Computed properties of Ag3Au3H4F2 (Cm)

This crystal was modelled from LiAuH2 (R-3m; itself a constructed crystal) by replacing 33.3% of the H by F in an ordered pattern, then replacing Li by Ag.

Our DFT code relaxed the cell in PBEsol, with our DFT code's soft PAW datasets, plane waves to 420 eV, Gaussian smearing of 0.02 eV. That geometry also served for the hybrid HSE06 (our DFT code). A copy was also relaxed with the machine-learned potential PET-MAD-S 1.6.

Computing times, on virtual CPUs of a shared AMD EPYC server
Method | k-points | One run
PBEsol (our DFT code) | 4×5×5 | 42 s on 1 CPU
r2SCAN (our DFT code) | 4×5×5 | 42 s on 1 CPU
TASK (VASP) | 4×5×5 | not given
HISS (our DFT code) | 2×3×3 | 64 s on 1 CPU
HSE06 (our DFT code) | 2×3×3 | 53 s on 1 CPU
PET-MAD-S 1.6 | n/a | under 1 s on 1 CPU
One run is the wall time to compute the 12-atom cell from scratch, at fixed geometry with those k-points, plus any analysis of its bands, orbitals and charges, which differs between methods.

A machine-learned potential finds that this structure, once disturbed, distorts and gains at least 5 meV per atom.

data_Ag3Au3H4F2
_symmetry_space_group_name_H-M 'Cm'
_symmetry_Int_Tables_number 8
_cell_length_a 5.708
_cell_length_b 10.338
_cell_length_c 5.693
_cell_angle_alpha 90
_cell_angle_beta 108.58
_cell_angle_gamma 90
loop_
_atom_site_label
_atom_site_fract_x
_atom_site_fract_y
_atom_site_fract_z
F1 0.2618 0.3247 0.8175
H1 0.2607 0 0.8187
H2 0.0769 0.3055 0.1379
H3 0.0261 0 0.1859
Ag1 0.211 0.1314 0.0586
Ag2 0.6629 0 0.0878
Au1 0.1626 0.3064 0.4368
Au2 0.1256 0 0.506

Band gap (eV): PBEsol gives 0.32, HSE06 gives 1.09
Formation energy (eV/atom): PBEsol gives −0.180, PET-MAD-S 1.6 gives −0.234
Volume per atom (Å³): PBEsol gives 13.27, PET-MAD-S 1.6 gives 13.45
Harmonic-mean electron mass (m_e): PBEsol gives 0.225
Harmonic-mean hole mass (m_e): PBEsol gives 0.67

In PBEsol the gap is indirect. Local-orbital vdW-DF2 in the program SIESTA disagrees on the volume per atom, giving 16.38 Å³. LDA in the program GPAW disagrees on the band gap, giving 0.03 eV.

At 0 K, PBEsol finds a vibration that is very soft or unstable.